Relaxed structures: P41212 SiO2(001) on P63mc CdS(11-20)

2 cells of SiO2(001) on 1 of CdS(11-20), with [1-10] along [0001]; the film is strained by +2.6% and −3.5% in the plane and −0.3% along its normal. The learned potential PET-MAD placed the film on the substrate, for up to three pairs of terminations. DFT then relaxed up to 6 Å on each side of the interface, with the rest of the substrate held and the rest of the film rigid, and the same atoms of each slab alone.

The interface (18 Cd, 44 O, 18 S and 22 Si atoms), relaxed in r2SCAN+rVV10:
102
Lattice="6.7608 0 0 0 7.1867 0 0 0 50.4" pbc="T T F"
S 0.743 2.268 7.055
S 4.123 4.918 7.059
Cd 3.047 2.802 7.674
Cd 6.428 4.382 7.673
Cd 6.753 1.165 9.177
Cd 3.371 6.02 9.18
S 4.187 1.238 9.277
S 0.806 5.948 9.276
S 0.809 2.373 11.298
S 4.19 4.813 11.299
Cd 3.357 2.417 11.37
Cd 6.738 4.767 11.37
Cd 0.003 1.198 13.395
S 4.223 1.198 13.395
S 0.842 5.989 13.395
Cd 3.383 5.989 13.395
S 0.842 2.396 15.47
Cd 3.383 2.396 15.47
Cd 0.003 4.791 15.47
S 4.223 4.791 15.47
Cd 0.003 1.198 17.544
S 4.223 1.198 17.544
S 0.842 5.989 17.544
Cd 3.383 5.989 17.544
S 0.888 2.346 19.616
Cd 3.43 2.451 19.613
Cd 0 4.73 19.575
S 4.223 4.848 19.623
Cd 0.087 1.029 21.629
Cd 3.257 6.188 21.573
S 4.337 1.297 21.704
S 0.795 5.806 21.699
S 4.35 5.084 23.574
S 1.321 2.045 23.667
Cd 3.869 2.527 23.895
Cd 0.143 4.737 24.022
O 1.718 5.896 24.921
O 5.678 2.925 25.076
Si 3.122 5.318 25.332
Si 0.04 1.833 25.381
O 6.115 0.374 25.681
O 2.938 3.798 25.988
O 4.031 6.112 26.418
O 0.945 2.196 26.682
Si 5.168 7.122 26.934
Si 1.888 3.406 27.174
O 4.402 1.249 27.482
O 1.033 4.718 27.542
O 6.024 6.494 28.156
O 2.652 2.925 28.5
Si 0.533 5.679 28.736
Si 3.972 2.058 28.802
O 5.148 3.076 29.201
O 1.696 6.704 29.215
O 3.659 1.082 30.045
O 0.152 4.777 30.026
Si 6.026 3.5 30.475
Si 2.646 7.093 30.475
O 0.171 2.24 30.916
O 3.551 5.833 30.916
O 1.76 0.347 31.75
O 5.14 3.94 31.75
Si 0.542 1.312 32.182
Si 3.922 4.905 32.182
O 6.079 0.354 32.611
O 2.699 3.947 32.611
O 0.914 2.241 33.448
O 4.295 5.834 33.448
Si 1.82 3.502 33.89
Si 5.2 7.095 33.89
O 4.296 1.169 34.331
O 0.916 4.763 34.331
O 2.706 3.061 35.165
O 6.086 6.654 35.165
Si 3.923 2.096 35.599
Si 0.543 5.689 35.599
O 5.145 3.055 36.032
O 1.765 6.649 36.032
O 3.551 1.167 36.867
O 0.171 4.761 36.867
Si 6.026 3.5 37.308
Si 2.646 7.093 37.308
O 0.171 2.24 37.749
O 3.551 5.833 37.749
O 1.759 0.345 38.585
O 5.14 3.938 38.585
Si 0.541 1.312 39.013
Si 3.922 4.905 39.013
O 6.059 0.388 39.457
O 2.679 3.982 39.457
O 0.942 2.226 40.283
O 4.322 5.819 40.283
Si 1.821 3.507 40.734
Si 5.201 7.101 40.734
O 4.285 1.161 41.193
O 0.905 4.754 41.193
O 2.722 3.01 41.984
O 6.103 6.604 41.984
Si 3.186 1.507 42.322
Si 6.566 5.1 42.322
O 2.634 0.536 43.335
O 6.014 4.129 43.335

The strained slab of P41212 SiO2(001) alone (44 O and 22 Si atoms), relaxed in r2SCAN+rVV10:
66
Lattice="6.7608 0 0 0 7.1867 0 0 0 33.6" pbc="T T F"
O 4.409 5.182 7.116
Si 4.209 4.623 8.508
O 5.326 3.356 8.921
O 5.901 0.607 9.024
O 2.833 3.844 8.992
Si 6.227 2.146 9.186
O 0.895 2.355 9.795
O 4.389 5.679 9.809
Si 1.92 3.563 10.245
Si 5.116 7.005 10.255
O 1.013 4.823 10.679
O 4.204 1.062 10.792
O 6.122 6.679 11.481
O 2.669 3.017 11.574
Si 0.56 5.707 11.944
Si 3.89 2.067 12.021
O 5.146 3.016 12.399
O 1.762 6.676 12.41
O 0.147 4.758 13.193
O 3.554 1.182 13.32
Si 6.02 3.5 13.687
Si 2.64 7.093 13.687
O 0.165 2.24 14.128
O 3.545 5.833 14.128
O 1.754 0.346 14.962
O 5.134 3.94 14.962
Si 0.536 1.311 15.394
Si 3.916 4.905 15.394
O 6.073 0.353 15.824
O 2.693 3.947 15.824
O 0.908 2.241 16.661
O 4.289 5.834 16.661
Si 1.814 3.501 17.102
Si 5.194 7.095 17.102
O 4.29 1.169 17.543
O 0.91 4.763 17.543
O 2.7 3.061 18.377
O 6.08 6.654 18.377
Si 3.917 2.096 18.811
Si 0.537 5.689 18.811
O 5.139 3.055 19.244
O 1.759 6.648 19.244
O 3.545 1.167 20.079
O 0.165 4.76 20.079
Si 6.02 3.5 20.52
Si 2.64 7.093 20.52
O 0.165 2.24 20.961
O 3.545 5.833 20.961
O 1.753 0.345 21.798
O 5.134 3.938 21.798
Si 0.535 1.312 22.226
Si 3.916 4.905 22.226
O 6.053 0.388 22.669
O 2.673 3.982 22.669
O 0.936 2.225 23.495
O 4.316 5.819 23.495
Si 1.815 3.507 23.946
Si 5.195 7.101 23.946
O 4.279 1.16 24.405
O 0.899 4.754 24.405
O 2.716 3.01 25.196
O 6.097 6.603 25.196
Si 3.18 1.507 25.534
Si 6.56 5.1 25.534
O 2.627 0.536 26.547
O 6.008 4.129 26.547

The interface (18 Cd, 44 O, 18 S and 22 Si atoms), relaxed in r2SCAN+rVV10:
102
Lattice="6.7608 0 0 0 7.1867 0 0 0 50.4" pbc="T T F"
S 0.743 2.268 7.253
S 4.123 4.918 7.257
Cd 3.047 2.802 7.872
Cd 6.428 4.382 7.871
Cd 6.753 1.165 9.375
Cd 3.371 6.02 9.378
S 4.187 1.238 9.475
S 0.806 5.948 9.474
S 0.809 2.373 11.496
S 4.19 4.813 11.498
Cd 3.357 2.417 11.568
Cd 6.738 4.767 11.568
Cd 0.003 1.198 13.594
S 4.223 1.198 13.594
S 0.842 5.989 13.594
Cd 3.383 5.989 13.594
S 0.842 2.396 15.668
Cd 3.383 2.396 15.668
Cd 0.003 4.791 15.668
S 4.223 4.791 15.668
Cd 0.003 1.198 17.743
S 4.223 1.198 17.743
S 0.842 5.989 17.743
Cd 3.383 5.989 17.743
S 0.841 2.384 19.812
Cd 3.369 2.437 19.771
Cd 0.021 4.776 19.817
S 4.241 4.811 19.815
S 4.256 1.238 21.798
Cd 3.402 6.057 21.849
Cd 0.007 1.133 21.877
S 0.875 5.952 21.91
S 1.154 2.365 23.8
S 4.375 4.905 23.937
Cd 3.724 2.242 24.094
Cd 0.224 4.896 24.122
O 5.37 1.162 24.954
Si 6.64 1.915 25.504
O 1.774 4.81 25.551
Si 3.196 5.443 25.713
O 3.04 7.043 26.029
O 6.198 3.364 26.138
O 0.796 1.153 26.597
O 4.112 4.809 26.892
Si 2.181 0.585 27.201
Si 5.509 4.16 27.364
O 3.141 1.754 27.758
O 6.529 5.295 27.837
O 1.785 6.814 28.446
O 5.175 3.171 28.594
Si 3.775 2.498 29.042
Si 0.439 6.133 29.031
O 6.129 0.048 29.534
O 2.714 3.607 29.527
O 4.103 1.531 30.288
O 0.806 5.2 30.297
Si 5.141 0.394 30.766
Si 1.761 3.987 30.766
O 0.855 2.727 31.207
O 4.235 6.32 31.207
O 6.027 0.834 32.042
O 2.646 4.427 32.042
Si 0.484 1.799 32.474
Si 3.864 5.392 32.474
O 1.708 0.841 32.903
O 5.088 4.434 32.903
O 0.112 2.728 33.74
O 3.492 6.322 33.74
Si 2.586 0.396 34.182
Si 5.967 3.989 34.182
O 3.49 1.657 34.623
O 0.11 5.25 34.623
O 5.081 3.548 35.456
O 1.701 7.142 35.456
Si 3.864 2.583 35.891
Si 0.483 6.176 35.891
O 2.642 3.542 36.323
O 6.022 7.136 36.323
O 4.235 1.654 37.158
O 0.855 5.248 37.158
Si 5.141 0.394 37.6
Si 1.761 3.987 37.6
O 0.855 2.727 38.04
O 4.235 6.32 38.04
O 6.038 0.817 38.877
O 2.658 4.41 38.877
Si 0.49 1.796 39.303
Si 3.87 5.389 39.303
O 1.745 0.87 39.718
O 5.126 4.463 39.718
O 0.08 2.693 40.58
O 3.461 6.286 40.58
Si 2.584 0.377 41.015
Si 5.965 3.97 41.015
O 3.56 1.575 41.49
O 0.18 5.168 41.49
O 1.573 0.007 42.222
O 4.953 3.6 42.222
Si 3.526 2.898 42.402
Si 0.145 6.491 42.402
O 2.333 3.463 43.14
O 5.713 7.056 43.14

The strained slab of P41212 SiO2(001) alone (44 O and 22 Si atoms), relaxed in r2SCAN+rVV10:
66
Lattice="6.7608 0 0 0 7.1867 0 0 0 33.6" pbc="T T F"
O 1.127 2.221 7.399
Si 0.833 2.811 8.762
O 6.148 3.505 9.176
O 1.923 4.122 9.169
O 2.432 6.844 9.351
Si 2.829 5.324 9.455
O 4.29 5.135 9.98
O 1.019 1.82 10.107
Si 5.612 4.275 10.447
Si 2.138 0.783 10.527
O 3.47 1.582 10.973
O 6.725 5.324 10.969
O 5.152 3.397 11.729
O 1.735 7.04 11.807
Si 3.874 2.538 12.216
Si 0.446 6.174 12.245
O 2.682 3.558 12.659
O 6.036 7.183 12.671
O 4.217 1.645 13.515
O 0.824 5.218 13.486
Si 5.143 0.393 13.938
Si 1.762 3.986 13.938
O 0.857 2.726 14.379
O 4.237 6.32 14.379
O 6.028 0.833 15.213
O 2.648 4.426 15.213
Si 0.486 1.798 15.645
Si 3.866 5.391 15.645
O 1.709 0.84 16.075
O 5.09 4.433 16.075
O 0.113 2.728 16.912
O 3.494 6.321 16.912
Si 2.588 0.395 17.353
Si 5.968 3.988 17.353
O 3.492 1.656 17.794
O 0.112 5.249 17.794
O 5.083 3.547 18.628
O 1.702 7.141 18.628
Si 3.865 2.582 19.062
Si 0.485 6.176 19.062
O 2.643 3.542 19.495
O 6.024 7.135 19.495
O 4.237 1.654 20.33
O 0.857 5.247 20.33
Si 5.143 0.393 20.771
Si 1.762 3.986 20.771
O 0.857 2.726 21.212
O 4.237 6.32 21.212
O 6.04 0.816 22.049
O 2.659 4.409 22.049
Si 0.491 1.795 22.475
Si 3.872 5.388 22.475
O 1.747 0.869 22.889
O 5.127 4.463 22.889
O 0.082 2.692 23.752
O 3.462 6.285 23.752
Si 2.586 0.376 24.186
Si 5.966 3.969 24.186
O 3.562 1.574 24.662
O 0.181 5.167 24.662
O 1.574 0.006 25.393
O 4.955 3.6 25.393
Si 3.527 2.897 25.573
Si 0.147 6.491 25.573
O 2.334 3.462 26.312
O 5.715 7.056 26.312
